Relaxed structures: Fm-3m RbCl(110) on I-42d AgInS2(110)

3 cells of RbCl(110) on 2 of AgInS2(110), with [1-1-2] along [1-10]; the film is strained by +3.5% and −1.1% in the plane and −0.5% along its normal. The learned potential PET-MAD placed the film on the substrate, for up to three pairs of terminations. DFT then relaxed up to 6 Å on each side of the interface, with the rest of the substrate held and the rest of the film rigid, and the same atoms of each slab alone.

The interface (22 Ag, 24 Cl, 22 In, 24 Rb and 44 S atoms), relaxed in r2SCAN+rVV10:
136
Lattice="4.9448 6.6801 0 -9.0245 6.6801 0 0 0 53.76" pbc="T T F"
S -6.695 7.445 6.87
S 0.29 7.445 6.87
S -2.084 4.124 7.384
S -4.124 10.804 7.384
In -8.59 6.461 7.881
In -1.606 6.461 7.881
Ag -6.331 9.622 7.92
Ag 0.654 9.622 7.92
Ag -5.825 6.828 9.146
Ag 1.16 6.828 9.146
In -1.015 3.222 9.402
S -3.261 7.445 9.397
S 3.724 7.445 9.397
In -3.055 9.902 9.402
S 1.252 4.226 9.512
S -0.788 10.906 9.512
S -2.163 4.103 11.433
S -4.202 10.783 11.433
In -4.512 3.355 11.481
In 2.472 3.355 11.481
Ag -2.015 6.637 11.499
S -6.621 7.553 11.494
S 0.363 7.553 11.494
Ag -4.055 13.317 11.499
S -5.615 4.209 13.514
S 1.37 4.209 13.514
Ag -1.02 3.34 13.557
In -5.532 6.68 13.557
In 1.452 6.68 13.557
S -3.193 7.481 13.599
S 3.791 7.481 13.599
Ag -3.06 10.02 13.557
In 0 0 15.634
Ag -4.512 3.34 15.634
Ag 2.472 3.34 15.634
In -2.04 6.68 15.634
S -6.686 7.481 15.592
S 0.299 7.481 15.592
S -2.123 4.209 15.677
S -4.163 10.889 15.677
S -1.103 0.869 17.67
In -1.02 3.34 17.712
Ag -5.532 6.68 17.712
Ag 1.452 6.68 17.712
S -3.143 7.549 17.67
In -3.06 10.02 17.712
S 1.319 4.141 17.755
S -0.721 10.821 17.755
S -2.173 4.141 19.747
S -4.213 10.821 19.747
Ag 0 0 19.79
In -4.512 3.34 19.79
In 2.472 3.34 19.79
Ag -2.04 6.68 19.79
S -6.635 7.549 19.833
S 0.35 7.549 19.833
S -5.615 4.209 21.825
S 1.37 4.209 21.825
Ag -1.02 3.34 21.868
In -5.532 6.68 21.868
In 1.452 6.68 21.868
S -3.193 7.481 21.91
S 3.791 7.481 21.91
Ag -3.06 10.02 21.868
In -2.049 6.699 23.944
S -6.684 7.483 23.91
S 0.279 7.537 23.876
Ag -6.479 10.036 23.921
In -4.075 13.347 23.923
Ag -4.52 3.423 24.011
S -2.091 4.225 24.014
S -4.097 10.885 24.005
S 3.737 7.536 25.899
S -3.26 7.595 25.93
In -0.942 3.322 26.028
Ag 1.302 6.574 25.971
S 1.414 4.039 26.119
In -3.031 10.067 26.101
S -5.633 4.213 26.174
Ag -5.734 6.822 26.17
Ag -1.601 6.425 27.352
Ag -8.424 6.786 27.383
In 0.638 9.787 27.938
S -2.028 4.062 28.12
In -6.399 9.926 28.143
S -4.177 11.002 28.061
S 0.46 7.414 28.174
S -6.39 7.53 28.504
Cl 1.553 4.023 30.304
Rb -3.582 6.764 30.33
Cl -4.72 3.751 30.39
Rb -8.031 5.951 30.845
Rb 1.164 7.121 31.12
Cl -3.382 9.611 31.339
Rb -1.218 3.389 32.985
Cl -5.837 6.612 33.137
Cl -1.188 6.564 33.137
Cl 3.58 6.791 33.114
Rb -5.776 9.933 33.127
Rb -1.063 9.974 33.278
Cl -3.65 3.327 35.43
Cl 1.006 3.327 35.43
Rb -8.162 6.667 35.43
Rb -3.506 6.667 35.43
Rb 1.151 6.667 35.43
Cl -3.362 10.007 35.43
Rb -1.322 3.327 37.734
Cl -5.834 6.667 37.734
Cl -1.177 6.667 37.734
Cl 3.479 6.667 37.734
Rb -5.69 10.007 37.734
Rb -1.033 10.007 37.734
Cl -3.65 3.327 40.039
Cl 1.006 3.327 40.039
Rb -8.162 6.667 40.039
Rb -3.506 6.667 40.039
Rb 1.151 6.667 40.039
Cl -3.362 10.007 40.039
Rb -1.322 3.327 42.344
Cl -5.834 6.667 42.344
Cl -1.177 6.667 42.344
Cl 3.479 6.667 42.344
Rb -5.69 10.007 42.344
Rb -1.033 10.007 42.344
Cl -3.648 3.332 44.704
Cl 1.009 3.332 44.704
Rb -8.164 6.677 44.686
Rb -3.507 6.677 44.686
Rb 1.149 6.677 44.686
Cl -3.359 10.012 44.704
Rb -1.321 3.329 46.868
Cl -5.837 6.671 46.889
Cl -1.18 6.671 46.889
Cl 3.476 6.671 46.889
Rb -5.689 10.009 46.868
Rb -1.033 10.009 46.868

The strained slab of Fm-3m RbCl(110) alone (24 Cl and 24 Rb atoms), relaxed in r2SCAN+rVV10:
48
Lattice="4.9448 6.6801 0 -9.0245 6.6801 0 0 0 30.24" pbc="T T F"
Cl -3.637 3.322 7.115
Cl 1.016 3.325 7.116
Rb -8.173 6.681 7.147
Rb -3.51 6.67 7.149
Cl -3.354 10.005 7.113
Rb 1.147 6.669 7.15
Rb -1.315 3.329 9.319
Cl -5.838 6.669 9.31
Cl -1.181 6.67 9.314
Cl 3.477 6.668 9.317
Rb -5.682 10.007 9.316
Rb -1.029 10.012 9.31
Cl -3.649 3.327 11.668
Cl 1.008 3.327 11.668
Rb -8.161 6.667 11.668
Rb -3.505 6.667 11.668
Rb 1.152 6.667 11.668
Cl -3.36 10.007 11.668
Rb -1.321 3.327 13.973
Cl -5.833 6.667 13.973
Cl -1.176 6.667 13.973
Cl 3.48 6.667 13.973
Rb -5.689 10.007 13.973
Rb -1.032 10.007 13.973
Cl -3.649 3.327 16.277
Cl 1.008 3.327 16.277
Rb -8.161 6.667 16.277
Rb -3.505 6.667 16.277
Rb 1.152 6.667 16.277
Cl -3.36 10.007 16.277
Rb -1.321 3.327 18.582
Cl -5.833 6.667 18.582
Cl -1.176 6.667 18.582
Cl 3.48 6.667 18.582
Rb -5.689 10.007 18.582
Rb -1.032 10.007 18.582
Cl -3.647 3.332 20.943
Cl 1.01 3.332 20.943
Rb -8.163 6.677 20.924
Rb -3.506 6.677 20.924
Rb 1.15 6.677 20.924
Cl -3.358 10.012 20.943
Rb -1.32 3.329 23.107
Cl -5.836 6.671 23.127
Cl -1.179 6.671 23.127
Cl 3.477 6.671 23.127
Rb -5.688 10.009 23.107
Rb -1.032 10.009 23.107
